Relaxed structures: I4/mmm In(001) on F-43m YNiSb(110)

8 cells of In(001) on 3 of YNiSb(110), with [100] along [001]; the film is strained by +1.2% and −4.6% in the plane and +3.8% along its normal. The learned potential PET-MAD placed the film on the substrate, for up to three pairs of terminations. DFT then relaxed up to 6 Å on each side of the interface, with the rest of the substrate held and the rest of the film rigid, and the same atoms of each slab alone.

The interface (In40Ni30Sb30Y30), relaxed in r2SCAN+rVV10:
130
Lattice="0 6.312 0 -13.3898 0 0 0 0 46.08" pbc="T T F"
Sb -11.158 0.065 6.895
Sb -6.695 0.065 6.895
Sb -2.231 0.065 6.895
Y -11.161 3.201 6.956
Y -6.698 3.201 6.956
Y -2.234 3.201 6.956
Ni -8.93 1.512 7.147
Ni -4.467 1.512 7.147
Ni -0.003 1.512 7.147
Sb -8.929 3.168 9.182
Sb -4.465 3.168 9.182
Sb -0.002 3.168 9.182
Ni -11.158 4.711 9.198
Ni -6.695 4.711 9.198
Ni -2.232 4.711 9.198
Y -8.926 6.306 9.205
Y -4.463 6.306 9.205
Y 0 6.306 9.205
Sb -11.158 0 11.431
Sb -6.695 0 11.431
Sb -2.232 0 11.431
Ni -8.927 1.578 11.431
Ni -4.463 1.578 11.431
Ni 0 1.578 11.431
Y -11.158 3.156 11.431
Y -6.695 3.156 11.431
Y -2.232 3.156 11.431
Y -8.927 0 13.663
Y -4.463 0 13.663
Y 0 0 13.663
Sb -8.927 3.156 13.663
Sb -4.463 3.156 13.663
Sb 0 3.156 13.663
Ni -11.158 4.734 13.663
Ni -6.695 4.734 13.663
Ni -2.232 4.734 13.663
Sb -11.158 0 15.894
Sb -6.695 0 15.894
Sb -2.232 0 15.894
Ni -8.927 1.578 15.894
Ni -4.463 1.578 15.894
Ni 0 1.578 15.894
Y -11.158 3.156 15.894
Y -6.695 3.156 15.894
Y -2.232 3.156 15.894
Y -8.927 0 18.126
Y -4.463 0 18.126
Y 0 0 18.126
Sb -8.927 3.156 18.126
Sb -4.463 3.156 18.126
Sb 0 3.156 18.126
Ni -11.158 4.734 18.126
Ni -6.695 4.734 18.126
Ni -2.232 4.734 18.126
Sb -11.158 0 20.358
Sb -6.695 0 20.358
Sb -2.232 0 20.358
Ni -8.927 1.578 20.358
Ni -4.463 1.578 20.358
Ni 0 1.578 20.358
Y -11.158 3.156 20.358
Y -6.695 3.156 20.358
Y -2.232 3.156 20.358
Sb -8.926 3.14 22.569
Sb -4.45 3.147 22.568
Sb -0.013 3.147 22.568
Ni -11.159 4.736 22.58
Ni -6.694 4.737 22.58
Ni -2.231 4.736 22.587
Y -13.388 6.3 22.598
Y -8.926 6.296 22.591
Y -4.464 6.3 22.598
Ni -8.926 1.544 24.81
Ni -4.454 1.556 24.793
Ni -0.007 1.556 24.793
Y -11.182 3.138 24.76
Y -6.67 3.138 24.76
Y -2.231 3.178 24.817
Sb -2.231 0.017 24.87
Sb -11.14 6.306 24.86
Sb -6.711 6.306 24.86
Sb -8.925 3.293 26.837
Sb -4.461 3.235 26.944
Sb 0 3.234 26.944
Y -13.374 0.09 27.095
Y -4.477 0.091 27.096
Ni -11.145 4.684 27.061
Ni -6.706 4.684 27.061
Y -8.926 0.15 27.197
Ni -2.231 4.718 27.184
In -10.908 2.677 29.027
In -6.932 2.677 29.024
In -11.128 5.865 29.435
In -6.723 5.867 29.435
In -0.752 4.923 29.746
In -3.792 1.776 29.812
In -0.637 1.769 29.822
In -3.709 4.932 29.752
In -8.921 6.222 31.509
In -8.916 3.024 31.768
In -12.136 3.37 31.858
In -5.694 3.355 31.856
In -12.194 0.219 32.157
In -5.633 0.208 32.151
In -2.221 0.171 32.154
In -2.219 3.338 32.158
In -10.585 1.778 34.463
In -7.237 1.778 34.463
In -3.89 1.778 34.463
In -0.542 1.778 34.463
In -10.585 4.934 34.463
In -7.237 4.934 34.463
In -3.89 4.934 34.463
In -0.542 4.934 34.463
In -12.259 0.192 36.87
In -8.911 0.192 36.87
In -5.564 0.192 36.87
In -2.216 0.192 36.87
In -12.259 3.348 36.87
In -8.911 3.348 36.87
In -5.564 3.348 36.87
In -2.216 3.348 36.87
In -10.585 1.775 39.29
In -7.238 1.775 39.29
In -3.89 1.775 39.29
In -0.543 1.775 39.29
In -10.585 4.931 39.29
In -7.238 4.931 39.29
In -3.89 4.931 39.29
In -0.543 4.931 39.29

The strained slab of I4/mmm In(001) alone (In40), relaxed in r2SCAN+rVV10:
40
Lattice="0 6.312 0 -13.3898 0 0 0 0 23.04" pbc="T T F"
In -10.582 1.743 6.694
In -7.235 1.743 6.694
In -3.887 1.743 6.694
In -0.54 1.743 6.694
In -10.582 4.899 6.694
In -7.235 4.899 6.694
In -3.887 4.899 6.694
In -0.54 4.899 6.694
In -12.256 0.162 9.114
In -8.908 0.162 9.114
In -5.561 0.162 9.114
In -2.213 0.162 9.114
In -12.256 3.318 9.114
In -8.908 3.318 9.114
In -5.561 3.318 9.114
In -2.213 3.318 9.114
In -10.581 1.744 11.519
In -7.233 1.744 11.519
In -3.886 1.744 11.519
In -0.538 1.744 11.519
In -10.581 4.9 11.519
In -7.233 4.9 11.519
In -3.886 4.9 11.519
In -0.538 4.9 11.519
In -12.255 0.157 13.926
In -8.907 0.157 13.926
In -5.56 0.157 13.926
In -2.212 0.157 13.926
In -12.255 3.313 13.926
In -8.907 3.313 13.926
In -5.56 3.313 13.926
In -2.212 3.313 13.926
In -10.581 1.74 16.346
In -7.234 1.74 16.346
In -3.886 1.74 16.346
In -0.539 1.74 16.346
In -10.581 4.896 16.346
In -7.234 4.896 16.346
In -3.886 4.896 16.346
In -0.539 4.896 16.346
